Relaxed structures from a DFT study of Ni on Ti's site in TiO2 (I41/amd)

They can include metastable forms and reference structures, such as a clean host or a free molecule. Learned potentials proposed many of the starting structures, and made any amorphous part.

A periodic cell (NiO108Ti53, charge -1, net moment 1 μB), relaxed in HSE06:
162
Lattice="-3.7593 7.5187 9.5863 -7.5187 3.7593 -9.5863 -13.1577 -1.8797 4.7931" pbc="T T T"
Ti -9.4 3.74 -7.207
O -11.275 3.744 -6.777
O -7.52 3.766 -6.777
O -13.151 3.748 -5.212
O -9.396 3.745 -5.221
Ti -15.032 3.753 -4.793
Ti -11.271 3.754 -4.785
Ti -7.521 3.757 -4.801
O -18.8 1.875 -4.392
O -15.027 1.872 -4.374
O -11.269 1.867 -4.376
O -7.518 1.876 -4.376
O -3.756 1.886 -4.377
O -11.273 5.629 -4.379
O -7.522 5.631 -4.377
O -11.277 3.742 -2.826
O -18.799 3.753 -2.823
O -15.051 3.753 -2.819
O -7.514 3.754 -2.822
O -11.279 7.464 -2.79
Ti -18.799 1.86 -2.415
Ti -15.034 1.871 -2.397
Ti -11.282 1.884 -2.397
Ti -7.52 1.875 -2.398
Ti -3.762 1.881 -2.396
Ti -15.042 5.634 -2.398
Ti -7.514 5.633 -2.396
Ti -11.279 5.66 -2.383
O -16.921 1.866 -1.985
O -13.16 1.884 -1.978
O -9.399 1.877 -1.974
O -5.644 1.888 -1.972
O -16.926 5.631 -1.978
O -13.17 5.617 -1.976
O -9.386 5.617 -1.971
O -11.279 9.398 -0.546
O -18.799 1.873 -0.43
O -15.042 1.886 -0.422
O -11.281 1.888 -0.418
O -7.521 1.883 -0.417
O -3.766 1.876 -0.416
O -18.801 5.636 -0.421
O -15.047 5.646 -0.421
O -11.279 5.636 -0.415
O -7.512 5.642 -0.416
Ti -13.161 9.401 -0.074
Ti -16.924 1.883 -0.007
Ti -13.162 1.885 0.009
Ti -9.403 1.887 0.002
Ti -5.644 1.886 0.007
Ti -1.886 1.883 0.003
Ti -20.684 5.636 0.003
Ti -16.925 5.643 -0.001
Ti -13.165 5.646 -0.004
Ti -9.396 5.645 -0.003
Ti -5.638 5.641 0.008
O -13.163 0.01 0.418
O -9.407 0.009 0.421
O -5.646 0.004 0.423
O -1.874 -0.001 0.404
O -16.922 3.761 0.417
O -13.165 3.767 0.414
O -9.396 3.763 0.421
O -5.633 3.761 0.43
O -16.926 7.521 0.418
O -13.156 7.526 0.4
O -9.402 7.523 0.404
O -16.926 1.884 1.972
O -13.156 1.899 1.971
O -9.392 1.888 1.978
O -5.626 1.883 1.985
O -1.898 1.877 1.976
O -20.655 5.626 1.971
O -16.915 5.639 1.974
O -13.162 5.649 1.966
O -9.386 5.647 1.973
O -5.646 5.64 1.984
O -16.922 9.4 1.978
O -13.132 9.399 1.953
O -9.426 9.398 1.955
Ti -13.159 -0.022 2.412
Ti -9.394 0.004 2.398
Ti -5.631 -0.004 2.397
Ti -16.914 3.759 2.398
Ti -13.156 3.757 2.391
Ti -9.39 3.768 2.398
Ti -5.62 3.761 2.415
Ti -20.698 7.518 2.383
Ti -16.922 7.522 2.397
Ti -13.157 7.531 2.38
Ti -9.394 7.536 2.385
O -15.05 0.026 2.823
O -11.268 0.025 2.822
O -7.513 0.013 2.819
O -18.792 3.754 2.822
O -15.038 3.764 2.819
O -11.276 3.775 2.815
O -7.513 3.76 2.823
O -3.76 3.786 2.839
O -22.501 7.519 2.791
O -18.78 7.517 2.826
O -15.031 7.529 2.813
O -11.276 7.514 2.811
O -7.517 7.536 2.817
O -13.159 0.007 4.382
O -9.392 -0.009 4.377
O -16.914 3.758 4.376
O -13.156 3.754 4.373
O -9.399 3.753 4.374
O -5.635 3.762 4.392
O -20.666 7.513 4.38
O -16.905 7.509 4.376
O -13.153 7.513 4.366
O -9.4 7.525 4.365
Ti -22.555 7.518 4.717
Ti -11.275 -0.002 4.79
Ti -15.035 3.76 4.801
Ti -11.279 3.759 4.793
Ti -7.517 3.756 4.797
Ti -18.792 7.511 4.785
Ti -15.032 7.513 4.793
Ti -11.28 7.515 4.786
Ti -7.523 7.524 4.79
Ti -3.759 3.758 4.869
O -15.045 1.881 5.221
O -11.273 1.88 5.213
O -7.51 1.872 5.209
O -18.783 5.636 5.221
O -15.033 5.634 5.22
O -11.273 5.637 5.214
O -7.527 5.64 5.205
O -3.76 5.639 5.339
O -7.545 3.748 6.764
O -15.034 3.757 6.776
O -11.294 3.756 6.771
O -18.782 7.514 6.777
O -15.048 7.512 6.774
O -11.284 7.518 6.768
O -7.546 7.531 6.763
Ti -15.055 1.875 7.202
Ti -11.287 1.871 7.188
Ti -18.778 5.639 7.207
Ti -15.05 5.638 7.207
Ti -11.276 5.636 7.195
Ti -7.497 5.64 7.174
Ni -3.76 5.639 7.19
O -13.166 1.867 7.613
O -16.918 5.613 7.634
O -13.168 5.643 7.62
O -9.419 5.637 7.616
O -5.695 5.64 7.581
O -15.042 1.882 9.183
O -18.797 5.633 9.182
O -15.046 5.637 9.187
O -11.287 5.646 9.173
O -7.529 5.644 9.169
Ti -13.165 5.645 9.59
Ti -9.404 5.642 9.577
Ti -16.92 5.642 9.661
O -13.155 3.759 10.002
O -16.919 5.694 11.592
O -13.136 5.651 11.562

A periodic cell (NiO108Ti53, charge -2, net moment 2 μB), relaxed in HSE06:
162
Lattice="-3.7593 7.5187 9.5863 -7.5187 3.7593 -9.5863 -13.1577 -1.8797 4.7931" pbc="T T T"
Ti -9.404 3.737 -7.199
O -11.281 3.768 -6.779
O -7.516 3.758 -6.775
O -13.16 3.744 -5.216
O -9.394 3.743 -5.218
Ti -15.038 3.759 -4.793
Ti -11.277 3.776 -4.791
Ti -7.521 3.76 -4.801
O -18.778 1.883 -4.372
O -15.023 1.881 -4.369
O -11.271 1.864 -4.379
O -7.513 1.876 -4.376
O -3.757 1.885 -4.375
O -11.277 5.607 -4.398
O -7.52 5.632 -4.375
O -11.278 3.739 -2.828
O -18.804 3.761 -2.817
O -15.049 3.76 -2.817
O -7.515 3.755 -2.821
O -11.278 7.448 -2.844
Ti -18.793 1.863 -2.405
Ti -15.031 1.878 -2.397
Ti -11.279 1.892 -2.409
Ti -7.519 1.875 -2.4
Ti -3.758 1.877 -2.396
Ti -15.039 5.64 -2.394
Ti -7.517 5.636 -2.396
Ti -11.279 5.674 -2.414
O -16.918 1.887 -1.976
O -13.159 1.88 -1.985
O -9.396 1.877 -1.98
O -5.643 1.884 -1.975
O -16.925 5.635 -1.973
O -13.168 5.623 -1.975
O -9.388 5.621 -1.973
O -18.796 1.879 -0.42
O -15.041 1.897 -0.422
O -11.275 1.9 -0.424
O -7.522 1.883 -0.421
O -3.766 1.876 -0.417
O -18.802 5.634 -0.418
O -15.046 5.646 -0.418
O -7.513 5.639 -0.417
O -11.277 5.654 -0.418
O -11.278 9.398 -0.302
Ti -16.919 1.883 -0.002
Ti -13.157 1.869 0.005
Ti -9.405 1.883 -0.001
Ti -5.644 1.88 0.003
Ti -1.876 1.877 0.001
Ti -20.684 5.645 0.004
Ti -16.922 5.645 0.002
Ti -13.156 5.641 0
Ti -9.405 5.646 -0.003
Ti -5.641 5.64 0.009
Ti -13.118 9.396 -0.036
Ti -9.444 9.398 -0.038
O -13.158 0.035 0.395
O -9.406 0.008 0.419
O -5.657 0.002 0.423
O -1.899 0.002 0.419
O -16.922 3.761 0.423
O -13.16 3.778 0.416
O -9.395 3.764 0.419
O -5.639 3.758 0.421
O -16.938 7.514 0.426
O -13.177 7.519 0.421
O -9.377 7.516 0.422
O -16.922 1.883 1.976
O -13.157 1.904 1.966
O -9.395 1.886 1.974
O -5.648 1.879 1.977
O -1.871 1.877 1.975
O -20.659 5.628 1.974
O -16.915 5.636 1.981
O -13.153 5.645 1.977
O -9.403 5.639 1.977
O -5.639 5.635 1.983
O -16.918 9.399 1.987
O -13.167 9.4 1.993
O -9.385 9.399 1.995
Ti -13.159 -0.034 2.378
Ti -9.401 0 2.395
Ti -5.639 -0.008 2.398
Ti -16.914 3.758 2.402
Ti -13.156 3.753 2.388
Ti -9.392 3.766 2.397
Ti -5.623 3.754 2.407
Ti -20.712 7.519 2.415
Ti -16.93 7.519 2.41
Ti -13.164 7.525 2.391
Ti -9.388 7.532 2.394
O -15.048 0.02 2.819
O -11.271 0.022 2.82
O -7.52 0.011 2.818
O -3.761 3.745 2.799
O -18.793 3.754 2.822
O -15.038 3.765 2.819
O -11.276 3.765 2.819
O -7.521 3.766 2.818
O -22.486 7.518 2.845
O -18.778 7.517 2.829
O -15.033 7.515 2.817
O -11.274 7.523 2.815
O -7.518 7.509 2.82
O -13.158 -0.011 4.376
O -9.396 -0.004 4.375
O -5.644 3.74 4.373
O -16.914 3.753 4.377
O -13.156 3.753 4.376
O -9.398 3.756 4.375
O -20.645 7.517 4.4
O -16.903 7.51 4.381
O -13.151 7.51 4.373
O -9.396 7.517 4.375
Ti -11.284 -0.002 4.79
Ti -15.034 3.762 4.803
Ti -11.281 3.761 4.794
Ti -7.517 3.764 4.797
Ti -3.76 3.805 4.832
Ti -18.815 7.516 4.792
Ti -15.041 7.521 4.794
Ti -11.281 7.514 4.785
Ti -7.517 7.514 4.794
O -3.76 5.639 5.096
O -15.037 1.876 5.212
O -11.276 1.879 5.212
O -7.515 1.876 5.212
O -18.781 5.634 5.219
O -15.03 5.631 5.214
O -11.273 5.636 5.211
O -7.508 5.638 5.212
O -15.043 3.754 6.773
O -11.285 3.757 6.769
O -7.542 3.751 6.768
O -18.806 7.52 6.78
O -15.035 7.513 6.771
O -11.284 7.518 6.769
O -7.539 7.528 6.769
Ti -15.052 1.868 7.194
Ti -11.286 1.872 7.191
Ti -18.775 5.643 7.201
Ti -15.044 5.644 7.197
Ti -11.272 5.636 7.2
Ti -7.485 5.639 7.209
Ni -3.761 5.64 7.19
O -13.159 1.883 7.61
O -16.919 5.647 7.594
O -13.164 5.633 7.61
O -9.423 5.638 7.621
O -5.712 5.638 7.637
O -15.035 1.858 9.165
O -11.297 5.64 9.172
O -7.554 5.638 9.193
O -18.8 5.657 9.169
O -15.039 5.658 9.166
Ti -16.916 5.598 9.624
Ti -13.16 5.636 9.587
Ti -9.388 5.637 9.582
O -13.174 3.757 10.006
O -16.917 5.712 11.536
O -13.142 5.649 11.562

A periodic cell (NiO108Ti53, charge -1, net moment 1 μB), relaxed in DD-r2SCAN (16.6% exact exchange):
162
Lattice="-3.7584 7.5168 9.5413 -7.5168 3.7584 -9.5413 -13.1544 -1.8792 4.7706" pbc="T T T"
Ti -9.398 3.74 -7.173
O -11.272 3.742 -6.751
O -7.519 3.768 -6.751
O -13.148 3.748 -5.18
O -9.395 3.746 -5.188
Ti -15.029 3.753 -4.77
Ti -11.269 3.754 -4.761
Ti -7.52 3.757 -4.778
O -18.796 1.875 -4.378
O -15.024 1.872 -4.36
O -11.268 1.868 -4.361
O -7.518 1.876 -4.362
O -3.756 1.886 -4.362
O -11.271 5.629 -4.363
O -7.52 5.631 -4.363
O -11.274 3.743 -2.804
O -18.793 3.753 -2.802
O -15.048 3.752 -2.798
O -7.513 3.754 -2.801
O -11.277 7.467 -2.767
Ti -18.795 1.861 -2.403
Ti -15.031 1.87 -2.385
Ti -11.28 1.884 -2.385
Ti -7.518 1.876 -2.386
Ti -3.761 1.881 -2.385
Ti -15.039 5.633 -2.386
Ti -7.513 5.633 -2.385
Ti -11.276 5.66 -2.371
O -16.917 1.864 -1.982
O -13.157 1.884 -1.974
O -9.397 1.876 -1.971
O -5.643 1.888 -1.969
O -16.922 5.631 -1.975
O -13.167 5.615 -1.973
O -9.385 5.616 -1.968
O -11.277 9.396 -0.536
O -18.795 1.872 -0.421
O -15.039 1.885 -0.413
O -11.279 1.887 -0.408
O -7.519 1.883 -0.407
O -3.766 1.876 -0.407
O -18.797 5.635 -0.412
O -15.043 5.645 -0.411
O -11.277 5.634 -0.405
O -7.511 5.64 -0.407
Ti -13.157 9.399 -0.074
Ti -16.92 1.883 -0.006
Ti -13.159 1.884 0.011
Ti -9.401 1.886 0.002
Ti -5.642 1.886 0.007
Ti -1.886 1.883 0.004
Ti -20.678 5.635 0.004
Ti -16.921 5.642 -0.001
Ti -13.162 5.644 -0.003
Ti -9.394 5.644 -0.003
Ti -5.637 5.64 0.008
O -13.161 0.008 0.411
O -9.404 0.009 0.413
O -5.644 0.004 0.414
O -1.874 0 0.396
O -16.918 3.76 0.409
O -13.163 3.766 0.406
O -9.394 3.762 0.413
O -5.632 3.761 0.422
O -16.922 7.52 0.409
O -13.154 7.524 0.392
O -9.4 7.521 0.395
O -13.127 9.397 1.95
O -16.923 1.884 1.97
O -13.153 1.898 1.97
O -9.39 1.888 1.976
O -5.623 1.883 1.983
O -1.9 1.877 1.975
O -20.651 5.626 1.969
O -16.911 5.638 1.972
O -13.161 5.647 1.965
O -9.384 5.646 1.971
O -5.648 5.639 1.982
O -16.919 9.398 1.975
O -9.427 9.397 1.951
Ti -13.157 -0.024 2.402
Ti -9.392 0.004 2.388
Ti -5.63 -0.004 2.387
Ti -16.91 3.759 2.387
Ti -13.153 3.756 2.381
Ti -9.389 3.767 2.388
Ti -5.62 3.761 2.405
Ti -20.695 7.517 2.372
Ti -16.918 7.521 2.386
Ti -13.155 7.529 2.368
Ti -9.393 7.534 2.373
O -15.047 0.027 2.804
O -11.266 0.025 2.803
O -7.511 0.014 2.799
O -18.788 3.754 2.803
O -15.034 3.763 2.8
O -11.273 3.774 2.796
O -7.512 3.759 2.804
O -3.76 3.789 2.821
O -22.501 7.517 2.768
O -18.777 7.515 2.805
O -15.028 7.529 2.793
O -11.274 7.511 2.791
O -7.516 7.537 2.797
O -13.157 0.009 4.369
O -9.39 -0.008 4.364
O -16.91 3.758 4.363
O -13.154 3.753 4.36
O -9.397 3.753 4.36
O -5.635 3.761 4.379
O -20.664 7.512 4.365
O -16.903 7.509 4.362
O -13.151 7.513 4.353
O -9.399 7.525 4.351
Ti -22.552 7.517 4.695
Ti -11.273 -0.002 4.767
Ti -15.031 3.76 4.779
Ti -11.277 3.759 4.771
Ti -7.516 3.755 4.775
Ti -3.759 3.759 4.848
Ti -18.789 7.51 4.762
Ti -15.029 7.511 4.771
Ti -11.277 7.514 4.763
Ti -7.522 7.523 4.768
O -15.042 1.881 5.191
O -11.27 1.88 5.182
O -7.509 1.872 5.179
O -18.78 5.635 5.19
O -15.03 5.633 5.19
O -11.271 5.636 5.183
O -7.526 5.639 5.173
O -3.76 5.638 5.307
O -7.543 3.748 6.74
O -11.292 3.756 6.747
O -15.046 7.511 6.749
O -11.281 7.517 6.743
O -7.544 7.529 6.739
O -15.028 3.757 6.752
O -18.776 7.513 6.752
Ti -7.494 5.639 7.141
Ti -15.052 1.875 7.169
Ti -11.285 1.871 7.155
Ti -18.774 5.639 7.174
Ti -15.047 5.638 7.174
Ti -11.274 5.636 7.162
Ni -3.76 5.638 7.157
O -5.69 5.639 7.537
O -13.163 1.866 7.571
O -16.914 5.61 7.593
O -13.165 5.643 7.578
O -9.415 5.636 7.573
O -15.039 1.883 9.148
O -18.793 5.632 9.146
O -11.283 5.645 9.136
O -7.526 5.643 9.131
O -15.042 5.636 9.151
Ti -13.162 5.644 9.546
Ti -9.401 5.641 9.531
Ti -16.917 5.639 9.616
O -13.152 3.759 9.948
O -13.133 5.649 11.515
O -16.915 5.689 11.547

A periodic cell (NiO108Ti53, charge -2, net moment 2 μB), relaxed in DD-r2SCAN (16.6% exact exchange):
162
Lattice="-3.7584 7.5168 9.5413 -7.5168 3.7584 -9.5413 -13.1544 -1.8792 4.7706" pbc="T T T"
Ti -9.402 3.737 -7.166
O -11.278 3.768 -6.753
O -7.515 3.757 -6.75
O -13.156 3.744 -5.184
O -9.392 3.743 -5.187
Ti -15.034 3.758 -4.77
Ti -11.273 3.776 -4.767
Ti -7.519 3.759 -4.779
O -18.773 1.883 -4.359
O -15.02 1.88 -4.356
O -11.268 1.866 -4.366
O -7.512 1.876 -4.362
O -3.757 1.885 -4.361
O -11.274 5.609 -4.382
O -7.518 5.631 -4.361
O -11.275 3.74 -2.807
O -18.8 3.76 -2.797
O -15.045 3.758 -2.797
O -7.513 3.754 -2.801
O -11.275 7.451 -2.819
Ti -18.788 1.862 -2.395
Ti -15.028 1.877 -2.385
Ti -11.277 1.892 -2.397
Ti -7.517 1.875 -2.389
Ti -3.757 1.877 -2.385
Ti -15.035 5.638 -2.383
Ti -7.515 5.635 -2.385
Ti -11.277 5.675 -2.401
O -16.913 1.887 -1.974
O -13.156 1.879 -1.982
O -9.394 1.877 -1.977
O -5.642 1.884 -1.973
O -16.92 5.633 -1.971
O -13.165 5.621 -1.972
O -9.386 5.62 -1.971
O -18.792 1.879 -0.412
O -15.037 1.895 -0.413
O -11.273 1.898 -0.415
O -7.52 1.883 -0.413
O -3.765 1.877 -0.408
O -18.797 5.633 -0.41
O -15.042 5.643 -0.409
O -7.511 5.638 -0.408
O -11.274 5.652 -0.409
O -11.276 9.396 -0.299
Ti -16.915 1.883 -0.002
Ti -13.154 1.868 0.006
Ti -9.403 1.883 -0.001
Ti -5.642 1.881 0.003
Ti -1.876 1.877 0.001
Ti -20.679 5.643 0.004
Ti -16.918 5.643 0.002
Ti -13.152 5.639 0
Ti -9.403 5.645 -0.003
Ti -5.639 5.639 0.009
Ti -13.114 9.394 -0.039
Ti -9.443 9.395 -0.041
O -13.155 0.031 0.389
O -9.403 0.008 0.41
O -5.654 0.002 0.414
O -1.899 0.003 0.409
O -16.917 3.761 0.414
O -13.157 3.775 0.407
O -9.392 3.763 0.411
O -5.638 3.757 0.413
O -16.933 7.513 0.416
O -13.174 7.517 0.411
O -9.375 7.514 0.412
O -16.918 1.883 1.974
O -13.154 1.902 1.965
O -9.392 1.886 1.972
O -5.647 1.879 1.975
O -1.871 1.877 1.972
O -20.654 5.627 1.972
O -16.912 5.635 1.978
O -13.15 5.643 1.974
O -9.401 5.638 1.975
O -5.637 5.635 1.981
O -16.914 9.397 1.983
O -13.164 9.397 1.988
O -9.383 9.397 1.99
Ti -13.156 -0.036 2.368
Ti -9.398 0 2.384
Ti -5.636 -0.007 2.386
Ti -16.91 3.758 2.39
Ti -13.153 3.752 2.377
Ti -9.389 3.766 2.386
Ti -5.622 3.754 2.396
Ti -20.709 7.517 2.402
Ti -16.926 7.518 2.398
Ti -13.161 7.524 2.378
Ti -9.386 7.531 2.381
O -15.044 0.02 2.799
O -11.268 0.023 2.8
O -7.518 0.01 2.798
O -3.76 3.744 2.782
O -18.789 3.754 2.802
O -15.034 3.764 2.799
O -11.274 3.764 2.798
O -7.519 3.765 2.798
O -22.486 7.517 2.82
O -18.774 7.516 2.808
O -15.03 7.513 2.797
O -11.272 7.522 2.794
O -7.515 7.507 2.799
O -13.155 -0.011 4.363
O -9.393 -0.004 4.362
O -5.642 3.739 4.36
O -16.91 3.753 4.364
O -13.153 3.753 4.363
O -9.396 3.755 4.361
O -20.643 7.515 4.383
O -16.9 7.509 4.367
O -13.148 7.509 4.359
O -9.394 7.516 4.361
Ti -11.281 -0.003 4.768
Ti -15.03 3.761 4.781
Ti -11.278 3.76 4.771
Ti -7.515 3.763 4.775
Ti -3.759 3.804 4.812
Ti -18.81 7.514 4.768
Ti -15.037 7.519 4.771
Ti -11.278 7.513 4.762
Ti -7.515 7.513 4.771
O -3.759 5.637 5.071
O -15.033 1.877 5.182
O -11.273 1.879 5.181
O -7.514 1.876 5.181
O -18.777 5.633 5.188
O -15.027 5.631 5.183
O -11.271 5.635 5.18
O -7.507 5.637 5.18
O -15.04 3.754 6.749
O -11.281 3.756 6.744
O -7.54 3.75 6.743
O -15.031 7.513 6.746
O -11.282 7.516 6.743
O -7.538 7.526 6.743
O -18.802 7.518 6.755
Ti -15.049 1.868 7.161
Ti -11.284 1.872 7.157
Ti -18.771 5.642 7.168
Ti -15.041 5.643 7.164
Ti -11.269 5.635 7.166
Ti -7.482 5.638 7.174
Ni -3.76 5.639 7.157
O -13.156 1.883 7.568
O -16.915 5.647 7.554
O -13.161 5.632 7.568
O -9.419 5.637 7.578
O -5.706 5.637 7.59
O -15.032 1.858 9.13
O -11.292 5.639 9.135
O -18.796 5.656 9.133
O -15.035 5.656 9.131
O -7.549 5.637 9.154
Ti -13.157 5.635 9.542
Ti -9.385 5.636 9.536
Ti -16.911 5.596 9.581
O -13.17 3.757 9.951
O -13.139 5.647 11.515
O -16.913 5.705 11.493

A periodic cell (NiO108Ti53, charge -1, net moment 1 μB), relaxed in r2SCAN:
162
Lattice="-3.7774 7.5549 9.5809 -7.5549 3.7774 -9.5809 -13.221 -1.8887 4.7904" pbc="T T T"
Ti -9.445 3.759 -7.202
O -11.329 3.76 -6.781
O -7.558 3.79 -6.782
O -13.214 3.768 -5.197
O -9.443 3.765 -5.205
Ti -15.105 3.771 -4.79
Ti -11.326 3.774 -4.778
Ti -7.559 3.776 -4.797
O -18.889 1.886 -4.398
O -15.101 1.881 -4.382
O -11.325 1.879 -4.381
O -7.556 1.885 -4.383
O -3.775 1.895 -4.383
O -11.328 5.66 -4.382
O -7.557 5.659 -4.384
O -18.888 3.772 -2.81
O -15.124 3.771 -2.806
O -11.332 3.763 -2.81
O -7.552 3.773 -2.809
O -11.334 7.511 -2.774
Ti -18.891 1.871 -2.413
Ti -15.106 1.879 -2.395
Ti -11.338 1.894 -2.394
Ti -7.556 1.885 -2.395
Ti -3.78 1.89 -2.395
Ti -15.114 5.66 -2.396
Ti -11.333 5.692 -2.379
Ti -7.551 5.661 -2.395
O -17.003 1.872 -1.993
O -13.224 1.894 -1.984
O -9.445 1.886 -1.982
O -5.672 1.898 -1.98
O -13.234 5.645 -1.984
O -9.433 5.646 -1.98
O -17.007 5.661 -1.987
O -11.334 9.444 -0.534
O -18.89 1.881 -0.419
O -15.115 1.892 -0.411
O -11.336 1.894 -0.405
O -7.557 1.892 -0.405
O -3.785 1.885 -0.406
O -18.891 5.664 -0.41
O -15.119 5.671 -0.409
O -11.334 5.663 -0.402
O -7.549 5.668 -0.405
Ti -13.224 9.447 -0.072
Ti -17.007 1.893 -0.006
Ti -13.227 1.893 0.013
Ti -9.449 1.896 0.002
Ti -5.671 1.896 0.007
Ti -1.897 1.894 0.004
Ti -20.783 5.664 0.003
Ti -17.007 5.671 -0.001
Ti -13.23 5.673 -0.002
Ti -9.442 5.673 -0.002
Ti -5.666 5.669 0.008
O -13.228 0.005 0.412
O -9.449 0.008 0.411
O -5.671 0.004 0.412
O -1.884 0.001 0.396
O -17.003 3.779 0.406
O -13.228 3.783 0.405
O -9.442 3.781 0.411
O -5.659 3.78 0.42
O -17.004 7.558 0.406
O -13.222 7.561 0.391
O -9.446 7.558 0.394
O -17.009 1.894 1.981
O -13.22 1.905 1.983
O -9.439 1.897 1.988
O -5.65 1.893 1.995
O -1.912 1.888 1.987
O -20.757 5.655 1.981
O -16.997 5.667 1.983
O -13.229 5.674 1.976
O -9.432 5.674 1.983
O -5.68 5.668 1.993
O -17.004 9.446 1.986
O -13.19 9.444 1.961
O -9.481 9.444 1.962
Ti -13.223 -0.028 2.414
Ti -9.439 0.003 2.398
Ti -5.657 -0.004 2.397
Ti -16.995 3.778 2.397
Ti -13.22 3.773 2.391
Ti -9.436 3.785 2.398
Ti -5.649 3.78 2.414
Ti -20.802 7.555 2.38
Ti -17.005 7.559 2.395
Ti -13.222 7.565 2.379
Ti -9.441 7.571 2.383
O -15.123 0.026 2.812
O -11.323 0.024 2.811
O -7.549 0.014 2.807
O -18.884 3.774 2.81
O -15.111 3.782 2.807
O -11.331 3.793 2.804
O -7.55 3.777 2.811
O -3.779 3.814 2.83
O -11.332 7.546 2.8
O -22.621 7.556 2.775
O -18.874 7.554 2.812
O -15.105 7.569 2.802
O -7.555 7.577 2.804
O -13.223 0.007 4.392
O -9.437 -0.008 4.385
O -16.996 3.777 4.384
O -13.22 3.772 4.381
O -9.445 3.771 4.382
O -5.664 3.778 4.399
O -20.771 7.549 4.384
O -16.989 7.547 4.382
O -13.218 7.551 4.375
O -9.447 7.562 4.374
Ti -22.666 7.555 4.716
Ti -11.329 -0.001 4.787
Ti -15.108 3.78 4.799
Ti -11.334 3.778 4.791
Ti -7.554 3.774 4.795
Ti -18.885 7.548 4.779
Ti -15.106 7.55 4.791
Ti -11.335 7.552 4.784
Ti -7.561 7.562 4.788
Ti -3.778 3.778 4.866
O -15.118 1.891 5.209
O -11.327 1.889 5.2
O -7.547 1.881 5.197
O -18.876 5.664 5.206
O -15.107 5.663 5.207
O -11.328 5.665 5.201
O -7.562 5.667 5.19
O -3.779 5.667 5.326
O -15.102 3.777 6.782
O -11.349 3.775 6.778
O -7.58 3.767 6.771
O -15.124 7.549 6.781
O -18.871 7.55 6.782
O -11.338 7.555 6.775
O -7.582 7.567 6.77
Ti -15.126 1.885 7.199
Ti -11.341 1.88 7.185
Ti -18.87 5.667 7.203
Ti -15.121 5.667 7.204
Ti -11.328 5.664 7.191
Ti -7.528 5.667 7.168
Ni -3.779 5.667 7.186
O -13.229 1.876 7.599
O -17 5.634 7.621
O -13.23 5.673 7.606
O -9.461 5.665 7.6
O -5.712 5.668 7.563
O -15.114 1.89 9.188
O -18.889 5.661 9.186
O -15.117 5.666 9.191
O -11.338 5.673 9.177
O -7.56 5.672 9.17
Ti -13.228 5.674 9.584
Ti -9.448 5.671 9.569
Ti -17.003 5.669 9.654
O -13.219 3.778 9.984
O -17.001 5.711 11.6
O -13.2 5.678 11.566
